Relaxed crystal structures

Sc5Ge2 (R-3m), relaxed in r2SCAN:
{"group": "R-3m", "cell": {"a": 4.785, "c": 21.965}, "sites": [["Sc", "3a", 0, 0, 0], ["Sc", "6c", 0, 0, 0.1348], ["Sc", "6c", 0, 0, 0.3994], ["Ge", "6c", 0, 0, 0.2639]]}

Sc5Ge2 (Ibam), relaxed in r2SCAN:
{"group": "Ibam", "cell": {"a": 13.674, "b": 7.381, "c": 5.776}, "sites": [["Sc", "8j", 0.0837, 0.6533, 0], ["Sc", "8f", 0.2253, 0, 0.25], ["Sc", "4a", 0, 0, 0.25], ["Ge", "8j", 0.1224, 0.2809, 0]]}

Sc5Ge2 (Ibam), relaxed in r2SCAN:
{"group": "Ibam", "cell": {"a": 63.841, "b": 7.98, "c": 5.897}, "sites": [["Sc", "4a", 0, 0, 0.25], ["Sc", "8j", 0.0139, 0.6625, 0], ["Sc", "8j", 0.035, 0.1928, 0], ["Sc", "8f", 0.4453, 0, 0.25], ["Sc", "8j", 0.0611, 0.8711, 0], ["Sc", "8j", 0.0875, 0.2429, 0], ["Sc", "8j", 0.1147, 0.8798, 0], ["Sc", "8f", 0.3754, 0, 0.25], ["Sc", "8f", 0.1603, 0, 0.25], ["Sc", "8j", 0.1702, 0.3794, 0], ["Sc", "8j", 0.1963, 0.7418, 0], ["Sc", "8j", 0.2222, 0.3795, 0], ["Sc", "8f", 0.2321, 0, 0.25], ["Ge", "8j", 0.09, 0.6099, 0], ["Ge", "8j", 0.1306, 0.1959, 0], ["Ge", "8j", 0.1542, 0.6967, 0], ["Ge", "8j", 0.1962, 0.1075, 0], ["Ge", "8j", 0.2385, 0.6964, 0]]}

Sc5Ge2 (P4/mmm), relaxed in r2SCAN:
{"group": "P4/mmm", "cell": {"a": 4.044, "c": 9.289}, "sites": [["Sc", "2f", 0, 0.5, 0], ["Sc", "2h", 0.5, 0.5, 0.3], ["Sc", "1b", 0, 0, 0.5], ["Ge", "2g", 0, 0, 0.2112]]}

Sc2Ge (I4/mmm), relaxed in r2SCAN:
{"group": "I4/mmm", "cell": {"a": 4.097, "c": 14.834}, "sites": [["Sc", "4c", 0, 0.5, 0], ["Sc", "4e", 0, 0, 0.3222], ["Ge", "4e", 0, 0, 0.1352]]}

Sc5Ge2 (Pmc21), relaxed in r2SCAN:
{"group": "Pmc2_1", "cell": {"a": 14.455, "b": 5.768, "c": 7.329}, "sites": [["Sc", "2a", 0, 0.1251, 0.101], ["Ge", "2a", 0, 0.3104, 0.4442], ["Sc", "4c", 0.1057, 0.6245, 0.2518], ["Sc", "4c", 0.1978, 0.1248, 0.4006], ["Ge", "4c", 0.2075, 0.3135, 0.058], ["Sc", "4c", 0.3245, 0.5912, 0.2612], ["Sc", "4c", 0.3828, 0.9094, 0.6115], ["Sc", "2b", 0.5, 0.3702, 0.4704], ["Ge", "2b", 0.5, 0.1786, 0.8179]]}

Sc5Ge2 (Pnma), relaxed in r2SCAN:
{"group": "Pnma", "cell": {"a": 5.8, "b": 9.157, "c": 23.038}, "sites": [["Sc", "4c", 0.6327, 0.75, 0.2242], ["Sc", "8d", 0.3767, 0.4299, 0.208], ["Sc", "4c", 0.8767, 0.25, 0.1663], ["Sc", "4c", 0.1898, 0.75, 0.1326], ["Sc", "8d", 0.6345, 0.56, 0.0913], ["Sc", "8d", 0.1402, 0.4513, 0.0597], ["Sc", "4c", 0.628, 0.25, 0.0077], ["Ge", "8d", 0.932, 0.537, 0.1835], ["Ge", "4c", 0.4313, 0.25, 0.1147], ["Ge", "4c", 0.9189, 0.75, 0.0305]]}

Sc5Ge2 (P-1), relaxed in r2SCAN:
{"group": "P-1", "cell": {"a": 5.923, "b": 7.97, "c": 32.055, "alpha": 96.8, "beta": 94.87, "gamma": 91.03}, "sites": [["Sc", "2i", 0.0121, 0.3285, 0.4749], ["Sc", "2i", 0.0173, 0.7678, 0.0367], ["Sc", "2i", 0.0234, 0.7718, 0.4323], ["Sc", "2i", 0.0848, 0.8367, 0.1796], ["Sc", "2i", 0.0996, 0.3344, 0.6734], ["Sc", "2i", 0.1044, 0.9319, 0.619], ["Sc", "2i", 0.1204, 0.373, 0.2552], ["Sc", "2i", 0.126, 0.9967, 0.7277], ["Sc", "2i", 0.1715, 0.5516, 0.8394], ["Sc", "2i", 0.1829, 0.4404, 0.3876], ["Sc", "2i", 0.2001, 0.9393, 0.8919], ["Sc", "2i", 0.2233, 0.6024, 0.944], ["Sc", "2i", 0.2585, 0.002, 0.5158], ["Sc", "2i", 0.2762, 0.1564, 0.056], ["Sc", "2i", 0.3021, 0.5438, 0.1081], ["Sc", "2i", 0.3145, 0.5591, 0.5993], ["Sc", "2i", 0.3228, 0.2067, 0.1606], ["Sc", "2i", 0.3827, 0.6301, 0.7508], ["Sc", "2i", 0.3832, 0.7592, 0.2719], ["Sc", "2i", 0.3845, 0.1425, 0.4311], ["Sc", "2i", 0.4066, 0.1494, 0.327], ["Sc", "2i", 0.4144, 0.1622, 0.8186], ["Sc", "2i", 0.4614, 0.8016, 0.3796], ["Sc", "2i", 0.4643, 0.6514, 0.4759], ["Sc", "2i", 0.4832, 0.2328, 0.9644], ["Ge", "2i", 0.1236, 0.7008, 0.6777], ["Ge", "2i", 0.1319, 0.3291, 0.7596], ["Ge", "2i", 0.1522, 0.8536, 0.8069], ["Ge", "2i", 0.2046, 0.3048, 0.8917], ["Ge", "2i", 0.2369, 0.9353, 0.9769], ["Ge", "2i", 0.2586, 0.4576, 0.0231], ["Ge", "2i", 0.3068, 0.9095, 0.1083], ["Ge", "2i", 0.3345, 0.5398, 0.193], ["Ge", "2i", 0.3584, 0.0615, 0.2405], ["Ge", "2i", 0.428, 0.5122, 0.3221]]}

Sc3Ge (Pbcm), relaxed in r2SCAN:
{"group": "Pbcm", "cell": {"a": 15.071, "b": 7.98, "c": 5.871}, "sites": [["Ge", "4d", 0.0515, 0.4461, 0.25], ["Sc", "4c", 0.9255, 0.25, 0], ["Sc", "4d", 0.1172, 0.1294, 0.25], ["Sc", "4d", 0.2339, 0.4918, 0.25], ["Ge", "4d", 0.2221, 0.8578, 0.25], ["Sc", "4d", 0.3406, 0.123, 0.25], ["Sc", "4c", 0.6269, 0.25, 0], ["Sc", "4d", 0.4626, 0.4315, 0.25]]}
